Relaxed structures from a DFT study of a vacancy of O next to a vacancy of O in GeO2 (P42/mnm)

They can include metastable forms and reference structures, such as a clean host or a free molecule. Learned potentials proposed many of the starting structures, and made any amorphous part.

A periodic cell (Ge48O94, charge +2), relaxed in r2SCAN:
142
Lattice="0 8.8232 8.6103 8.8232 0 -8.6103 0 8.8232 -8.6103" pbc="T T T"
O 7.48 7.481 -14.384
O 7.969 5.276 -12.919
Ge 6.614 6.615 -12.906
O 5.275 7.97 -12.919
O 7.973 9.673 -12.937
Ge 6.634 11.012 -12.917
O 7.472 7.474 -11.48
Ge 4.411 8.824 -11.479
O 5.771 10.165 -11.487
O 7.481 11.875 -11.487
O 7.957 5.247 -10.034
Ge 6.615 6.616 -10.039
O 5.246 7.957 -10.034
O 3.547 9.677 -10.039
O 7.967 9.679 -10.045
Ge 6.618 11.028 -10.049
O 5.268 12.377 -10.046
O 7.969 14.099 -10.039
O 7.511 2.995 -8.561
O 5.753 5.754 -8.608
O 2.993 7.512 -8.561
O 7.467 7.469 -8.608
Ge -0.001 8.823 -8.607
Ge 4.423 8.846 -8.605
O 1.342 10.166 -8.574
O 5.767 10.174 -8.612
O 7.471 11.88 -8.612
Ge 8.8 13.223 -8.605
O 7.48 16.304 -8.574
Ge 6.463 2.36 -7.174
O 5.222 3.6 -7.174
O 3.599 5.224 -7.174
O 7.956 5.25 -7.174
Ge 2.359 6.464 -7.174
Ge 6.617 6.618 -7.174
O 5.249 7.957 -7.174
O 3.569 9.703 -7.174
O 7.967 9.679 -7.174
Ge 6.618 11.028 -7.174
Ge 2.231 11.055 -7.174
O 5.265 12.38 -7.174
O 7.944 14.077 -7.174
Ge 6.591 15.415 -7.174
O 5.828 1.312 -5.787
O 7.511 2.995 -5.787
O 1.311 5.829 -5.787
O 2.994 7.512 -5.787
O 1.342 10.166 -5.774
O 3.069 3.07 -5.74
Ge 4.411 4.412 -5.692
O 5.753 5.754 -5.74
O 7.467 7.469 -5.74
Ge -0.001 8.823 -5.741
Ge 4.423 8.846 -5.743
O 5.766 10.174 -5.736
O 3.059 11.884 -5.73
O 7.471 11.88 -5.736
Ge 4.411 13.235 -5.738
Ge 8.8 13.223 -5.743
O 5.762 14.586 -5.73
O 3.576 0.866 -4.314
Ge 2.206 2.207 -4.309
O 5.279 3.543 -4.309
O 0.865 3.577 -4.314
O 7.957 5.247 -4.314
O 3.542 5.281 -4.309
Ge 2.188 6.635 -4.306
Ge 6.615 6.616 -4.309
O 0.848 7.974 -4.326
O 5.246 7.957 -4.314
O 3.547 9.677 -4.309
O 7.968 9.679 -4.303
Ge 2.208 11.032 -4.296
Ge 6.618 11.028 -4.299
O 0.853 12.371 -4.309
O 5.268 12.377 -4.302
O 3.553 14.093 -4.302
O 3.063 3.064 -2.876
Ge -0.001 4.412 -2.869
Ge 4.411 4.412 -2.857
O 1.34 5.772 -2.877
O 5.759 5.759 -2.876
O 3.051 7.483 -2.877
O 7.473 7.474 -2.869
Ge -0.001 8.823 -2.858
Ge 4.411 8.824 -2.869
O 1.349 10.174 -2.869
O 5.771 10.164 -2.861
O 3.063 11.888 -2.862
O 7.481 11.875 -2.861
Ge -0.001 13.235 -2.869
Ge 4.411 13.235 -2.88
O 1.34 14.595 -2.861
O 5.759 14.583 -2.862
O 3.051 16.306 -2.861
Ge 2.208 2.209 -1.442
O 0.853 3.548 -1.429
O 3.553 5.27 -1.436
Ge 2.203 6.619 -1.438
Ge 6.614 6.615 -1.442
O 0.854 7.968 -1.435
O 5.275 7.97 -1.429
O 3.576 9.69 -1.424
O 7.973 9.673 -1.411
Ge 2.206 11.031 -1.429
Ge 6.634 11.012 -1.431
O 0.865 12.4 -1.424
O 5.279 12.367 -1.428
O 3.542 14.104 -1.428
Ge 2.188 15.458 -1.431
O 0.848 16.797 -1.411
O 3.059 3.061 -0.008
Ge 0.022 4.424 0.006
Ge 4.411 4.412 0
O 1.35 5.767 -0.002
O 5.762 5.763 -0.008
O 3.055 7.473 -0.001
Ge -0.001 8.824 0.004
Ge 4.399 8.801 0.006
O 5.828 10.135 0.05
O 1.354 10.178 0.002
O 3.069 11.893 0.002
Ge 4.411 13.235 -0.046
O 1.311 14.652 0.05
O 0.878 3.57 1.436
O 3.556 5.267 1.436
Ge 2.204 6.619 1.436
O 5.253 7.944 1.436
O 0.855 7.968 1.436
O 3.573 9.69 1.436
Ge 2.205 11.029 1.436
O 0.865 12.397 1.436
Ge 0.022 4.424 2.867
O 1.35 5.767 2.874
O 3.055 7.473 2.874
Ge -0.001 8.824 2.869
Ge 4.399 8.801 2.867
O 1.355 10.178 2.87
Ge 2.203 6.619 4.311
O 0.854 7.968 4.308
Ge -0.001 8.823 5.731
O 1.349 10.173 5.742

A periodic cell (Ge48O94, charge +1, net moment 1 μB), relaxed in r2SCAN:
142
Lattice="0 8.8232 8.6103 8.8232 0 -8.6103 0 8.8232 -8.6103" pbc="T T T"
O 7.439 7.452 -14.366
O 8.013 9.633 -12.966
O 7.973 5.274 -12.917
Ge 6.676 10.97 -12.933
O 7.465 7.472 -11.478
Ge 4.411 8.823 -11.48
O 5.79 10.147 -11.497
O 7.499 11.856 -11.497
Ge 6.625 11.021 -10.057
O 5.281 12.365 -10.054
O 7.959 5.255 -10.037
Ge 6.614 6.618 -10.043
O 5.243 7.953 -10.033
O 3.566 9.686 -10.044
O 7.973 9.674 -10.046
O 7.96 14.08 -10.044
Ge 8.698 0.125 -8.578
O 7.497 3.017 -8.585
O 5.753 5.756 -8.609
O 2.991 7.52 -8.555
O 7.467 7.469 -8.608
Ge 4.421 8.845 -8.604
O 1.384 10.195 -8.594
O 5.773 10.168 -8.616
O 7.478 11.873 -8.616
Ge 4.414 13.232 -8.611
Ge 8.801 13.225 -8.604
O 7.451 16.263 -8.594
Ge 6.487 2.336 -7.189
O 5.232 3.591 -7.181
O 3.59 5.233 -7.169
O 7.955 5.253 -7.175
Ge 2.335 6.488 -7.161
Ge 6.617 6.618 -7.175
O 5.252 7.956 -7.174
O 3.578 9.702 -7.171
O 7.967 9.679 -7.177
Ge 6.616 11.031 -7.18
Ge 2.235 11.058 -7.175
O 5.27 12.376 -7.176
O 7.944 14.068 -7.171
Ge 6.588 15.412 -7.175
O 5.831 1.304 -5.794
O 7.519 2.992 -5.794
O 1.326 5.806 -5.764
O 3.017 7.497 -5.764
Ge 0.125 8.698 -5.772
O 1.371 10.207 -5.756
O 3.07 3.068 -5.741
Ge 4.425 4.398 -5.698
O 5.755 5.753 -5.741
O 7.468 7.468 -5.741
Ge 4.423 8.843 -5.741
Ge 8.819 8.828 -5.741
O 5.766 10.175 -5.741
O 3.076 11.903 -5.733
O 7.472 11.88 -5.741
Ge 4.408 13.238 -5.739
Ge 8.803 13.223 -5.741
O 5.743 14.57 -5.733
O 3.579 0.871 -4.316
Ge 2.208 2.205 -4.306
O 5.296 3.528 -4.314
O 0.864 3.568 -4.312
O 7.952 5.244 -4.316
O 3.558 5.265 -4.308
Ge 2.211 6.612 -4.286
Ge 6.618 6.615 -4.306
O 0.887 7.936 -4.254
O 5.255 7.959 -4.312
O 3.549 9.673 -4.306
O 7.964 9.683 -4.308
Ge 2.211 11.038 -4.304
Ge 6.611 11.035 -4.307
O 0.862 12.39 -4.305
O 5.26 12.386 -4.3
O 3.542 14.105 -4.296
Ge 6.608 15.436 -4.304
O 5.256 16.784 -4.305
O 3.068 3.063 -2.875
Ge 0 4.412 -2.869
Ge 4.427 4.396 -2.862
O 1.359 5.747 -2.863
O 5.76 5.755 -2.875
O 3.076 7.464 -2.863
O 7.471 7.465 -2.871
Ge 0.002 8.821 -2.866
Ge 4.411 8.823 -2.869
Ge 8.82 8.826 -2.873
O 1.351 10.182 -2.868
O 5.747 10.183 -2.876
O 3.063 11.892 -2.864
O 7.463 11.9 -2.876
Ge 0 13.235 -2.869
Ge 4.395 13.251 -2.877
O 1.323 14.614 -2.852
O 5.754 14.584 -2.864
O 3.032 16.323 -2.852
O 7.936 9.711 -1.485
Ge 6.612 11.035 -1.453
Ge 2.215 2.211 -1.435
O 0.85 3.55 -1.433
O 3.562 5.261 -1.439
Ge 2.211 6.612 -1.432
Ge 6.612 6.608 -1.435
O 0.859 7.964 -1.431
O 5.273 7.973 -1.433
O 3.568 9.688 -1.427
Ge 2.205 11.032 -1.433
O 0.87 12.403 -1.423
O 5.265 12.382 -1.431
O 3.527 14.119 -1.425
Ge 2.146 15.5 -1.417
O 0.809 16.837 -1.383
O 3.08 3.076 -0.006
Ge 0.019 4.424 0.002
O 5.747 5.743 -0.006
O 1.351 5.767 0.002
O 3.056 7.472 0.002
Ge 0.004 8.819 0.002
Ge 4.399 8.804 0.002
O 5.806 10.149 0.025
O 1.354 10.179 0.002
O 3.067 11.893 0.002
Ge 4.398 13.249 -0.041
O 1.303 14.655 0.055
O 0.878 3.579 1.432
O 3.552 5.271 1.437
Ge 2.207 6.616 1.441
O 5.244 7.945 1.432
O 0.855 7.968 1.438
O 3.571 9.691 1.435
Ge 2.206 11.029 1.436
O 0.867 12.394 1.436
Ge 0.021 4.422 2.865
O 1.344 5.773 2.877
O 3.05 7.479 2.877
Ge 4.402 8.802 2.865
O 1.355 10.178 2.869
Ge 2.197 6.626 4.318
O 0.85 7.973 4.307
O 1.358 10.175 5.739

A periodic cell (Ge48O94), relaxed in r2SCAN:
142
Lattice="0 8.8232 8.6103 8.8232 0 -8.6103 0 8.8232 -8.6103" pbc="T T T"
O 7.427 7.446 -14.343
O 8.023 9.623 -12.971
O 7.976 5.279 -12.92
Ge 6.684 10.962 -12.937
O 7.46 7.481 -11.479
Ge 4.402 8.82 -11.476
O 5.786 10.146 -11.489
O 7.5 11.86 -11.489
O 7.979 5.294 -10.059
Ge 6.626 11.02 -10.057
Ge 6.614 6.626 -10.044
O 5.244 7.961 -10.029
O 3.54 9.676 -10.03
O 7.973 9.673 -10.042
O 5.278 12.368 -10.045
O 7.97 14.106 -10.03
O 7.439 3.128 -8.667
Ge 8.819 4.433 -8.618
O 5.766 5.756 -8.609
O 3.009 7.503 -8.551
O 7.466 7.477 -8.605
Ge 4.409 8.836 -8.599
O 5.768 10.168 -8.616
O 7.478 11.878 -8.616
Ge 8.81 13.237 -8.599
O 1.301 10.17 -8.542
O 7.476 16.345 -8.542
Ge 8.402 0.421 -8.32
Ge 6.644 2.179 -7.23
O 5.297 3.526 -7.187
O 3.616 5.207 -7.166
O 7.964 5.273 -7.172
Ge 2.355 6.468 -7.172
Ge 6.621 6.615 -7.169
O 5.256 7.958 -7.17
O 3.569 9.698 -7.169
O 7.966 9.68 -7.167
Ge 6.618 11.028 -7.185
Ge 2.212 11.053 -7.162
O 5.268 12.378 -7.186
O 7.948 14.077 -7.169
Ge 6.593 15.434 -7.162
O 5.806 1.307 -5.765
O 7.516 3.016 -5.765
O 1.338 5.797 -5.769
O 3.026 7.485 -5.769
Ge 0.172 8.651 -5.789
O 3.076 3.057 -5.738
Ge 4.478 4.344 -5.723
O 5.766 5.747 -5.738
O 7.463 7.474 -5.73
Ge 4.418 8.841 -5.742
Ge 8.815 8.831 -5.714
O 1.377 10.219 -5.732
O 5.763 10.176 -5.746
O 3.074 11.912 -5.737
O 7.47 11.883 -5.746
Ge 4.409 13.237 -5.739
Ge 8.805 13.228 -5.742
O 5.734 14.572 -5.737
O 3.564 0.867 -4.304
Ge 2.21 2.21 -4.295
O 5.304 3.519 -4.296
O 0.865 3.571 -4.314
O 3.577 5.246 -4.324
O 7.956 5.259 -4.304
Ge 2.233 6.59 -4.291
Ge 6.613 6.613 -4.295
O 5.252 7.958 -4.314
O 3.544 9.67 -4.31
O 7.967 9.679 -4.279
Ge 2.206 11.048 -4.301
Ge 6.614 11.032 -4.315
O 0.862 12.399 -4.3
O 5.255 12.391 -4.301
O 3.538 14.108 -4.305
Ge 6.598 15.44 -4.301
O 5.247 16.784 -4.3
O 0.903 7.92 -4.248
O 3.063 3.059 -2.859
Ge 0 4.416 -2.875
Ge 4.426 4.397 -2.866
O 1.375 5.736 -2.866
O 5.764 5.76 -2.859
O 3.087 7.448 -2.866
O 7.459 7.48 -2.86
Ge 0 8.822 -2.875
Ge 4.407 8.823 -2.875
O 1.341 10.186 -2.869
O 5.734 10.188 -2.896
O 3.053 11.894 -2.866
O 7.458 11.912 -2.896
Ge 0.003 13.244 -2.866
Ge 4.372 13.274 -2.873
O 1.341 14.59 -2.863
O 5.752 14.593 -2.866
O 3.056 16.305 -2.863
Ge 6.581 11.065 -1.483
O 5.249 12.397 -1.468
Ge 2.177 2.191 -1.417
O 0.845 3.554 -1.433
O 3.563 5.259 -1.432
Ge 2.208 6.614 -1.431
Ge 6.632 6.645 -1.417
O 0.858 7.965 -1.433
O 5.269 7.978 -1.433
O 3.529 9.666 -1.448
O 7.912 9.734 -1.446
Ge 2.196 11.032 -1.434
O 0.862 12.402 -1.419
O 3.529 14.117 -1.409
Ge 2.116 15.53 -1.422
O 0.831 16.815 -1.409
O 5.695 10.207 -0.057
O 3.053 3.054 -0.002
Ge 4.413 4.409 -0.003
O 1.349 5.767 0.001
O 5.769 5.77 -0.002
O 3.056 7.474 0.001
Ge 0.003 8.82 0.008
Ge 4.39 8.827 -0.008
O 1.346 10.18 0.006
O 3.067 11.88 0.001
Ge 4.433 13.213 -0.027
O 1.319 14.637 0.059
O 0.85 3.574 1.428
O 3.554 5.269 1.426
Ge 2.202 6.621 1.441
O 0.851 7.972 1.446
O 5.249 7.972 1.428
O 3.55 9.682 1.438
Ge 2.207 11.025 1.441
O 0.865 12.39 1.44
Ge 0.005 4.415 2.87
O 1.345 5.768 2.872
O 3.054 7.478 2.872
Ge 4.408 8.818 2.87
O 1.349 10.183 2.88
Ge 2.193 6.63 4.314
O 0.851 7.972 4.315
Ge 0.019 8.804 5.807
O 1.343 10.187 5.751
